Relaxed crystal structures

AuThNTe (P4/nmm), relaxed in r2SCAN:
{"group": "P4/nmm", "origin": 2, "cell": {"a": 4.162, "c": 10.147}, "sites": [["Th", "2c", 0.25, 0.25, 0.1114], ["Au", "2b", 0.75, 0.25, 0.5], ["Te", "2c", 0.25, 0.25, 0.701], ["N", "2a", 0.75, 0.25, 0]]}

LaY2N3 (I4/mmm), relaxed in r2SCAN:
{"group": "I4/mmm", "cell": {"a": 3.572, "c": 15.141}, "sites": [["La", "2a", 0, 0, 0], ["Y", "4e", 0, 0, 0.3289], ["N", "2b", 0, 0, 0.5], ["N", "4e", 0, 0, 0.1732]]}

CaZrAsN (P4/nmm), relaxed in r2SCAN:
{"group": "P4/nmm", "origin": 2, "cell": {"a": 4.125, "c": 9.967}, "sites": [["Ca", "2c", 0.25, 0.25, 0.866], ["Zr", "2c", 0.25, 0.25, 0.4274], ["N", "2b", 0.75, 0.25, 0.5], ["As", "2c", 0.25, 0.25, 0.1665]]}

CaZrAsN (R-3m), relaxed in r2SCAN:
{"group": "R-3m", "cell": {"a": 3.555, "c": 38.484}, "sites": [["Ca", "3a", 0, 0, 0], ["Ca", "3b", 0, 0, 0.5], ["Zr", "6c", 0, 0, 0.2643], ["As", "6c", 0, 0, 0.1149], ["N", "6c", 0, 0, 0.3744]]}

CaZrAsN (P4/nmm), relaxed in r2SCAN:
{"group": "P4/nmm", "origin": 2, "cell": {"a": 4.098, "c": 9.121}, "sites": [["Zr", "2c", 0.25, 0.25, 0.0881], ["Ca", "2b", 0.75, 0.25, 0.5], ["As", "2c", 0.25, 0.25, 0.7123], ["N", "2a", 0.75, 0.25, 0]]}
